Relaxed structures from a DFT study of TiCl4 adsorbed on bare GaSb(110)

They can include metastable forms and reference structures, such as a clean host or a free molecule. Learned potentials proposed many of the starting structures, and made any amorphous part.

A slab (Cl4Ga30Sb30Ti), relaxed in r2SCAN+rVV10 with the first 24 atoms held:
65
Lattice="12.9496 0 0 0 12.209 0 0 0 30" pbc="T T F"
Sb 2.157 4.775 5.002
Sb 6.475 4.777 5
Sb 10.793 4.775 5.002
Sb 2.159 10.876 5
Sb 6.475 10.875 5.001
Sb 10.791 10.876 5
Ga 0 3.484 5.759
Ga 4.317 3.487 5.758
Ga 8.633 3.487 5.758
Ga 0 9.585 5.756
Ga 4.316 9.586 5.758
Ga 8.633 9.586 5.758
Sb 0 1.48 7.437
Sb 4.318 1.482 7.436
Sb 8.632 1.482 7.436
Ga 2.156 6.043 7.356
Ga 6.475 6.041 7.355
Ga 10.794 6.043 7.356
Sb 0 7.59 7.443
Sb 4.316 7.584 7.438
Sb 8.634 7.584 7.438
Ga 2.16 12.147 7.351
Ga 6.475 12.145 7.352
Ga 10.789 12.147 7.351
Ga 0 3.037 9.593
Ga 4.314 3.058 9.56
Ga 8.635 3.058 9.56
Sb 2.157 4.589 9.595
Sb 6.475 4.598 9.598
Sb 10.793 4.589 9.595
Ga 0 9.126 9.602
Ga 4.307 9.13 9.596
Ga 8.642 9.13 9.597
Sb 2.154 10.678 9.591
Sb 6.475 10.662 9.572
Sb 10.795 10.678 9.591
Ga 6.475 0.009 11.723
Sb 0 1.486 11.748
Sb 4.304 1.511 11.686
Sb 8.646 1.511 11.686
Sb 0 7.531 11.732
Sb 4.327 7.583 11.76
Sb 8.622 7.583 11.76
Ga 2.164 12.155 11.814
Ga 10.785 12.155 11.815
Ga 2.175 6.008 11.867
Ga 6.474 6.009 11.881
Ga 10.774 6.008 11.867
Ga 0 9.538 13.38
Ga 4.232 9.594 13.436
Ga 8.717 9.593 13.437
Ga 4.335 3.357 13.547
Ga 8.613 3.357 13.547
Ga 0 3.475 13.455
Sb 6.475 10.867 14.035
Sb 2.175 4.732 14.212
Sb 6.474 4.748 14.214
Sb 10.774 4.732 14.212
Sb 2.098 10.888 14.182
Sb 10.851 10.888 14.182
Cl 4.419 1.269 15.368
Cl 8.529 1.272 15.37
Ti 6.474 0.81 16.235
Cl 6.471 2.61 17.526
Cl 6.479 11.388 17.676

A slab (Cl4Ga30Sb30Ti), relaxed in r2SCAN+rVV10 with the first 24 atoms held:
65
Lattice="12.9496 0 0 0 12.209 0 0 0 30" pbc="T T F"
Sb 2.157 4.775 5.002
Sb 6.475 4.777 5
Sb 10.793 4.775 5.002
Sb 2.159 10.876 5
Sb 6.475 10.875 5.001
Sb 10.791 10.876 5
Ga 0 3.484 5.759
Ga 4.317 3.487 5.758
Ga 8.633 3.487 5.758
Ga 0 9.585 5.756
Ga 4.316 9.586 5.758
Ga 8.633 9.586 5.758
Sb 0 1.48 7.437
Sb 4.318 1.482 7.436
Sb 8.632 1.482 7.436
Ga 2.156 6.043 7.356
Ga 6.475 6.041 7.355
Ga 10.794 6.043 7.356
Sb 0 7.59 7.443
Sb 4.316 7.584 7.438
Sb 8.634 7.584 7.438
Ga 2.16 12.147 7.351
Ga 6.475 12.145 7.352
Ga 10.789 12.147 7.351
Ga 8.623 3.068 9.549
Ga 0.001 3.037 9.592
Ga 4.314 3.028 9.594
Sb 2.16 4.578 9.594
Sb 6.462 4.589 9.595
Sb 10.793 4.59 9.588
Ga 0.024 9.141 9.592
Ga 4.321 9.113 9.608
Ga 8.617 9.142 9.585
Sb 2.174 10.683 9.59
Sb 6.464 10.683 9.591
Sb 10.797 10.66 9.572
Ga 10.767 0.031 11.706
Sb 8.613 1.533 11.671
Sb 0.019 7.562 11.725
Sb 8.623 7.563 11.721
Sb 0.004 1.511 11.753
Sb 4.309 1.489 11.756
Ga 10.798 6.031 11.841
Sb 4.331 7.542 11.76
Ga 2.149 12.151 11.817
Ga 6.481 12.17 11.809
Ga 2.169 5.993 11.864
Ga 6.485 5.971 11.891
Ga 0.115 9.523 13.442
Ga 8.446 9.541 13.407
Ga 4.304 9.576 13.395
Ga 4.341 3.47 13.478
Ga 8.73 3.302 13.601
Ga 12.921 3.405 13.584
Sb 10.755 10.73 13.93
Sb 2.166 4.743 14.219
Sb 6.538 4.687 14.232
Sb 10.795 4.826 14.179
Sb 2.19 10.908 14.196
Sb 6.41 10.932 14.2
Cl 9.173 1.397 15.277
Cl 12.563 1.839 15.817
Ti 11.036 0.222 16.217
Cl 12.511 10.844 16.784
Cl 9.957 0.148 18.134

A slab (Cl4Ga30Sb30Ti), relaxed in r2SCAN+rVV10 with the first 24 atoms held:
65
Lattice="12.9496 0 0 0 12.209 0 0 0 30" pbc="T T F"
Sb 2.157 4.775 5.002
Sb 6.475 4.777 5
Sb 10.793 4.775 5.002
Sb 2.159 10.876 5
Sb 6.475 10.875 5.001
Sb 10.791 10.876 5
Ga 0 3.484 5.759
Ga 4.317 3.487 5.758
Ga 8.633 3.487 5.758
Ga 0 9.585 5.756
Ga 4.316 9.586 5.758
Ga 8.633 9.586 5.758
Sb 0 1.48 7.437
Sb 4.318 1.482 7.436
Sb 8.632 1.482 7.436
Ga 2.156 6.043 7.356
Ga 6.475 6.041 7.355
Ga 10.794 6.043 7.356
Sb 0 7.59 7.443
Sb 4.316 7.584 7.438
Sb 8.634 7.584 7.438
Ga 2.16 12.147 7.351
Ga 6.475 12.145 7.352
Ga 10.789 12.147 7.351
Ga 8.633 3.012 9.601
Ga 4.338 3.062 9.568
Ga 12.928 3.059 9.57
Sb 2.157 4.577 9.598
Sb 6.497 4.588 9.588
Sb 10.77 4.587 9.587
Ga 4.337 9.125 9.601
Ga 8.632 9.121 9.6
Ga 12.93 9.13 9.605
Sb 2.16 10.653 9.551
Sb 6.482 10.676 9.589
Sb 10.782 10.676 9.588
Ga 2.159 0.186 11.545
Sb 4.404 1.517 11.721
Sb 12.862 1.514 11.723
Sb 0.007 7.564 11.727
Sb 4.31 7.565 11.728
Sb 8.634 1.456 11.755
Ga 6.477 6.038 11.834
Ga 10.789 6.036 11.832
Sb 8.633 7.593 11.769
Ga 2.159 6.014 11.856
Ga 6.499 12.079 11.857
Ga 10.766 12.076 11.858
Ga 4.322 3.492 13.434
Ga 8.633 3.477 13.422
Ga 12.945 3.491 13.434
Ga 8.626 9.588 13.477
Ga 4.423 9.308 13.685
Ga 12.855 9.305 13.685
Sb 2.164 10.816 13.68
Sb 2.158 4.746 14.211
Sb 6.483 4.776 14.19
Sb 10.784 4.775 14.189
Sb 6.468 10.885 14.236
Sb 10.796 10.868 14.232
Cl 0.519 8.025 15.598
Cl 3.815 8.027 15.598
Ti 2.167 9.825 16.09
Cl 0.518 10.867 17.139
Cl 3.812 10.872 17.146

A slab (Cl4Ga30Sb30Ti), relaxed in r2SCAN+rVV10 with the first 24 atoms held:
65
Lattice="12.9496 0 0 0 12.209 0 0 0 30" pbc="T T F"
Sb 2.157 4.775 5.002
Sb 6.475 4.777 5
Sb 10.793 4.775 5.002
Sb 2.159 10.876 5
Sb 6.475 10.875 5.001
Sb 10.791 10.876 5
Ga 0 3.484 5.759
Ga 4.317 3.487 5.758
Ga 8.633 3.487 5.758
Ga 0 9.585 5.756
Ga 4.316 9.586 5.758
Ga 8.633 9.586 5.758
Sb 0 1.48 7.437
Sb 4.318 1.482 7.436
Sb 8.632 1.482 7.436
Ga 2.156 6.043 7.356
Ga 6.475 6.041 7.355
Ga 10.794 6.043 7.356
Sb 0 7.59 7.443
Sb 4.316 7.584 7.438
Sb 8.634 7.584 7.438
Ga 2.16 12.147 7.351
Ga 6.475 12.145 7.352
Ga 10.789 12.147 7.351
Ga 8.633 3.038 9.593
Ga 4.318 3.058 9.56
Ga 12.948 3.057 9.56
Sb 2.158 4.597 9.598
Sb 6.475 4.588 9.595
Sb 10.791 4.589 9.595
Ga 4.326 9.13 9.596
Ga 8.633 9.122 9.598
Ga 12.94 9.135 9.601
Sb 2.159 10.665 9.572
Sb 6.48 10.677 9.591
Sb 10.784 10.679 9.591
Ga 2.158 0.009 11.724
Sb 4.33 1.51 11.687
Sb 8.632 1.487 11.748
Sb 12.936 1.51 11.686
Sb 8.633 7.53 11.729
Sb 0.011 7.584 11.761
Sb 4.305 7.583 11.76
Ga 6.47 12.155 11.814
Ga 10.795 12.155 11.815
Ga 2.158 6.009 11.88
Ga 6.457 6.008 11.867
Ga 10.808 6.008 11.867
Ga 8.632 9.537 13.377
Ga 4.399 9.594 13.436
Ga 12.865 9.594 13.437
Ga 0.017 3.355 13.548
Ga 4.298 3.356 13.549
Ga 8.632 3.476 13.456
Sb 2.157 10.868 14.037
Sb 2.157 4.748 14.213
Sb 6.457 4.733 14.213
Sb 10.808 4.732 14.212
Sb 6.534 10.887 14.181
Sb 10.73 10.887 14.182
Cl 0.095 1.271 15.365
Cl 4.215 1.269 15.369
Ti 2.154 0.819 16.229
Cl 2.153 2.633 17.503
Cl 2.149 11.409 17.682
